Relaxed crystal structures

TiTe2 (P-3m1), relaxed in PBE:
{"group": "P-3m1", "cell": {"a": 3.762, "c": 6.999}, "sites": [["Ti", "1a", 0, 0, 0], ["Te", "2d", "1/3", "2/3", 0.248]]}

EuGe2 (P-3m1), relaxed in PBE:
{"group": "P-3m1", "cell": {"a": 4.19, "c": 4.731}, "sites": [["Eu", "1a", 0, 0, 0], ["Ge", "2d", "1/3", "2/3", 0.4008]]}

LaCd2 (P6/mmm), relaxed in PBE:
{"group": "P6/mmm", "cell": {"a": 5.141, "c": 3.562}, "sites": [["La", "1a", 0, 0, 0], ["Cd", "2d", "1/3", "2/3", 0.5]]}

Sc2Te (P-3m1), relaxed in PBE:
{"group": "P-3m1", "cell": {"a": 3.772, "c": 6.41}, "sites": [["Te", "1a", 0, 0, 0], ["Sc", "2d", "1/3", "2/3", 0.3056]]}

Y2As (P-3m1), relaxed in PBE:
{"group": "P-3m1", "cell": {"a": 3.991, "c": 6.44}, "sites": [["As", "1a", 0, 0, 0], ["Y", "2d", "1/3", "2/3", 0.2568]]}

LaGe2 (P-3m1), relaxed in PBE:
{"group": "P-3m1", "cell": {"a": 4.434, "c": 4.292}, "sites": [["La", "1a", 0, 0, 0], ["Ge", "2d", "1/3", "2/3", 0.4594]]}

YAu2 (P6/mmm), relaxed in PBE:
{"group": "P6/mmm", "cell": {"a": 4.714, "c": 3.436}, "sites": [["Y", "1a", 0, 0, 0], ["Au", "2d", "1/3", "2/3", 0.5]]}

Mg2Pt (P-3m1), relaxed in PBE:
{"group": "P-3m1", "cell": {"a": 4.498, "c": 2.938}, "sites": [["Pt", "1a", 0, 0, 0], ["Mg", "2d", "1/3", "2/3", 0.3049]]}

SrGe2 (P-3m1), relaxed in PBE:
{"group": "P-3m1", "cell": {"a": 4.172, "c": 5.176}, "sites": [["Sr", "1a", 0, 0, 0], ["Ge", "2d", "1/3", "2/3", 0.4033]]}
